Relaxed structures: P42/nmc ZrO2(001) on Ama2 Sr2SnS4(100)

6 cells of ZrO2(001) on 2 of Sr2SnS4(100), with [100] along [001]; the film is strained by +1.1% and −4.3% in the plane and +1.0% along its normal. The learned potential PET-MAD placed the film on the substrate, for up to three pairs of terminations. DFT then relaxed up to 6 Å on each side of the interface, with the rest of the substrate held and the rest of the film rigid, and the same atoms of each slab alone.

The interface (84 O, 32 S, 8 Sn, 16 Sr and 42 Zr atoms), relaxed in r2SCAN+rVV10:
182
Lattice="4.1895 5.9473 0 -8.4424 5.9473 0 0 0 51.84" pbc="T T F"
Sr -4.183 11.736 6.69
S 1.395 6.453 6.866
S -5.47 6.173 6.98
S -2.026 7.355 8.523
Sn -4.41 7.521 8.663
S 0.215 1.629 8.807
Sn -2.212 1.814 8.784
S -2.569 4.146 8.757
S -4.806 9.914 8.793
Sr 0.517 4.479 8.935
Sr -5.493 4.103 9.19
S -5.092 6.593 10.797
S 1.192 6.664 10.79
Sr -2.135 6.019 11.226
Sr 0.012 0.019 11.262
S -0.506 3.337 11.823
S -2.632 9.284 11.823
Sr -2.451 2.074 13.773
Sn -5.993 4.462 13.773
Sn 0.323 4.461 13.773
S -3.642 4.895 13.773
S 2.674 4.895 13.773
S -7.079 6.631 13.773
S -0.763 6.631 13.773
Sr -4.577 8.021 13.773
S -0.506 3.337 15.723
S -2.632 9.284 15.723
Sr -2.129 5.944 16.271
Sr 4.187 5.943 16.271
S -5.13 6.594 16.82
S 1.186 6.594 16.82
S 0.185 1.514 18.77
Sn -2.224 1.807 18.77
S -2.607 4.166 18.77
Sr -5.664 4.338 18.77
Sr 0.652 4.338 18.77
S -1.941 7.461 18.77
Sn -4.35 7.754 18.77
S -4.733 10.113 18.77
S -5.128 6.541 20.707
S 1.212 6.543 20.688
Sr -2.076 5.923 21.28
Sr 0.051 0.24 21.475
S -2.816 9.403 21.622
S 0.072 3.273 22.023
Sr -5.311 8.535 22.899
S -3.589 3.933 23.286
Sn -1.792 9.981 23.712
Sn 0.462 4.722 23.887
S -0.781 6.724 23.855
S 2.782 5.235 24.08
S -6.398 6.308 24.266
Sr -2.296 1.883 25.004
S -3.323 8.82 25.232
Sr -3.24 5.972 25.282
S -0.257 3.636 25.93
O 0.07 0.541 27.102
O -3.003 3.006 27.08
O -1.688 6.346 27.307
O -4.451 6.611 27.251
O -5.905 9.169 27.262
O -1.418 9.319 27.515
O 1.271 6.105 27.668
Zr 3.037 5.116 27.838
Zr 1.014 2.144 27.965
Zr -1.789 4.355 28.043
Zr -0.087 7.58 28.009
Zr -3.217 8.149 28.029
Zr -5.351 5.203 28.347
O -3.797 9.932 28.84
O -0.622 2.925 28.977
O -3.471 4.756 29.128
O -6.655 6.671 29.247
O -1.715 7.789 29.469
O 3.289 5.883 29.8
O -4.107 7.197 29.822
O 1.728 3.295 29.863
O -1.063 5.257 29.886
O 0.807 7.938 29.856
O -5.827 4.474 30.206
Zr -2.78 5.951 30.842
Zr -3.551 10.888 30.788
Zr 0.045 3.881 30.881
Zr -5.673 7.832 30.925
Zr 2.101 6.907 31.004
Zr -0.724 8.827 31.031
O -4.508 9.384 31.805
O -0.989 2.408 31.866
O -3.719 4.415 31.906
O 1.081 5.404 31.864
O -6.734 6.392 31.936
O -1.744 7.338 32.018
O 1.436 2.917 32.483
O -1.301 4.841 32.495
O 3.499 5.898 32.478
O -4.249 6.89 32.45
O 0.714 7.872 32.496
O -2.053 9.805 32.547
Zr 0.385 1.422 33.495
Zr -2.43 3.404 33.495
Zr 2.479 4.395 33.495
Zr -5.244 5.386 33.495
Zr -0.335 6.378 33.495
Zr -3.149 8.36 33.495
O -1.021 2.416 34.584
O -3.835 4.398 34.584
O 1.074 5.389 34.584
O -6.649 6.381 34.584
O -1.74 7.372 34.584
O -4.554 9.354 34.584
O 1.434 2.911 35.072
O -1.38 4.893 35.072
O 3.529 5.884 35.072
O -4.194 6.876 35.072
O 0.715 7.867 35.072
O -2.099 9.849 35.072
Zr 0.025 3.9 36.162
Zr -2.789 5.882 36.162
Zr 2.119 6.874 36.162
Zr -5.604 7.865 36.162
Zr -0.695 8.856 36.162
Zr -3.509 10.838 36.162
O -1.022 2.414 37.183
O -3.836 4.396 37.183
O 1.073 5.387 37.183
O -6.65 6.379 37.183
O -1.741 7.37 37.183
O -4.555 9.352 37.183
O 1.432 2.909 37.728
O -1.383 4.891 37.728
O 3.526 5.882 37.728
O -4.197 6.873 37.728
O 0.712 7.865 37.728
O -2.102 9.847 37.728
Zr 0.385 1.422 38.748
Zr -2.43 3.404 38.748
Zr 2.479 4.395 38.748
Zr -5.244 5.386 38.748
Zr -0.335 6.378 38.748
Zr -3.149 8.36 38.748
O -1.013 2.427 39.813
O -3.827 4.409 39.813
O 1.082 5.401 39.813
O -6.641 6.392 39.813
O -1.732 7.383 39.813
O -4.546 9.365 39.813
O 1.44 2.92 40.376
O -1.374 4.902 40.376
O 3.535 5.893 40.376
O -4.188 6.885 40.376
O 0.721 7.876 40.376
O -2.094 9.858 40.376
Zr 0.018 3.892 41.439
Zr -2.796 5.875 41.439
Zr 2.113 6.866 41.439
Zr -5.61 7.857 41.439
Zr -0.701 8.848 41.439
Zr -3.516 10.831 41.439
O -1.019 2.402 42.392
O -3.833 4.384 42.392
O 1.076 5.375 42.392
O -6.647 6.367 42.392
O -1.738 7.358 42.392
O -4.552 9.34 42.392
O 1.436 2.897 43.12
O -1.378 4.879 43.12
O 3.531 5.87 43.12
O -4.192 6.862 43.12
O 0.717 7.853 43.12
O -2.097 9.835 43.12
Zr 0.387 1.411 44.042
Zr -2.427 3.393 44.042
Zr 2.482 4.385 44.042
Zr -5.241 5.376 44.042
Zr -0.332 6.367 44.042
Zr -3.146 8.349 44.042
O -1.019 2.404 45.058
O -3.833 4.386 45.058
O 1.076 5.377 45.058
O -6.647 6.368 45.058
O -1.739 7.36 45.058
O -4.553 9.342 45.058

The strained slab of P42/nmc ZrO2(001) alone (84 O and 42 Zr atoms), relaxed in r2SCAN+rVV10:
126
Lattice="4.1895 5.9473 0 -8.4424 5.9473 0 0 0 32" pbc="T T F"
O 0.131 0.58 7.063
O -3.082 2.838 7.062
O 2.224 3.555 7.062
O -0.989 5.813 7.062
O -4.237 6.773 7.15
O -2.134 9.741 7.15
Zr 1.096 2.169 7.944
Zr -1.909 4.281 7.944
Zr 3.189 5.144 7.944
Zr 0.184 7.256 7.944
Zr -5.293 5.261 8.056
Zr -3.197 8.234 8.056
O -0.593 2.959 8.715
O 1.499 5.934 8.715
O -3.55 4.815 9.017
O -6.3 6.748 9.024
O -1.457 7.785 9.021
O -4.202 9.723 9.02
O 1.669 3.154 9.81
O -1.175 5.153 9.81
O 3.761 6.126 9.811
O 0.921 8.13 9.809
O -5.951 4.321 9.9
O -3.858 7.295 9.9
Zr 0.004 3.808 10.766
Zr -2.808 5.811 10.832
Zr 2.098 6.783 10.766
Zr -5.608 7.782 10.834
Zr -0.714 8.784 10.833
Zr -3.513 10.756 10.833
O -1.03 2.341 11.718
O 1.064 5.315 11.718
O -3.822 4.328 11.821
O -6.663 6.327 11.823
O -1.728 7.301 11.822
O -4.567 9.302 11.822
O 1.4 2.84 12.386
O -1.379 4.797 12.386
O 3.494 5.814 12.386
O -4.215 6.787 12.391
O 0.716 7.771 12.386
O -2.12 9.76 12.391
Zr 0.368 1.338 13.386
Zr -2.446 3.32 13.386
Zr 2.463 4.312 13.386
Zr -5.26 5.303 13.386
Zr -0.351 6.294 13.386
Zr -3.165 8.276 13.386
O -1.037 2.332 14.476
O -3.851 4.315 14.476
O 1.058 5.306 14.476
O -6.665 6.297 14.476
O -1.756 7.288 14.476
O -4.571 9.271 14.476
O 1.418 2.827 14.964
O -1.397 4.81 14.964
O 3.512 5.801 14.964
O -4.211 6.792 14.964
O 0.698 7.783 14.964
O -2.116 9.766 14.964
Zr 0.008 3.816 16.053
Zr -2.806 5.799 16.053
Zr 2.103 6.79 16.053
Zr -5.62 7.781 16.053
Zr -0.711 8.773 16.053
Zr -3.525 10.755 16.053
O -1.038 2.33 17.075
O -3.852 4.312 17.075
O 1.057 5.304 17.075
O -6.666 6.295 17.075
O -1.758 7.286 17.075
O -4.572 9.269 17.075
O 1.415 2.825 17.619
O -1.399 4.808 17.619
O 3.51 5.799 17.619
O -4.213 6.79 17.619
O 0.696 7.781 17.619
O -2.119 9.764 17.619
Zr 0.368 1.338 18.64
Zr -2.446 3.32 18.64
Zr 2.463 4.312 18.64
Zr -5.26 5.303 18.64
Zr -0.351 6.294 18.64
Zr -3.165 8.276 18.64
O -1.03 2.343 19.704
O -3.844 4.326 19.704
O 1.065 5.317 19.704
O -6.658 6.308 19.704
O -1.749 7.299 19.704
O -4.563 9.282 19.704
O 1.423 2.836 20.267
O -1.391 4.819 20.267
O 3.518 5.81 20.267
O -4.205 6.801 20.267
O 0.704 7.792 20.267
O -2.11 9.774 20.267
Zr 0.001 3.809 21.331
Zr -2.813 5.791 21.331
Zr 2.096 6.782 21.331
Zr -5.627 7.774 21.331
Zr -0.718 8.765 21.331
Zr -3.532 10.747 21.331
O -1.035 2.318 22.284
O -3.85 4.301 22.284
O 1.059 5.292 22.284
O -6.664 6.283 22.284
O -1.755 7.274 22.284
O -4.569 9.257 22.284
O 1.42 2.813 23.011
O -1.394 4.796 23.011
O 3.515 5.787 23.011
O -4.208 6.778 23.011
O 0.701 7.769 23.011
O -2.114 9.752 23.011
Zr 0.371 1.327 23.933
Zr -2.443 3.31 23.933
Zr 2.466 4.301 23.933
Zr -5.258 5.292 23.933
Zr -0.349 6.283 23.933
Zr -3.163 8.266 23.933
O -1.036 2.32 24.95
O -3.85 4.302 24.95
O 1.059 5.294 24.95
O -6.664 6.285 24.95
O -1.755 7.276 24.95
O -4.569 9.258 24.95
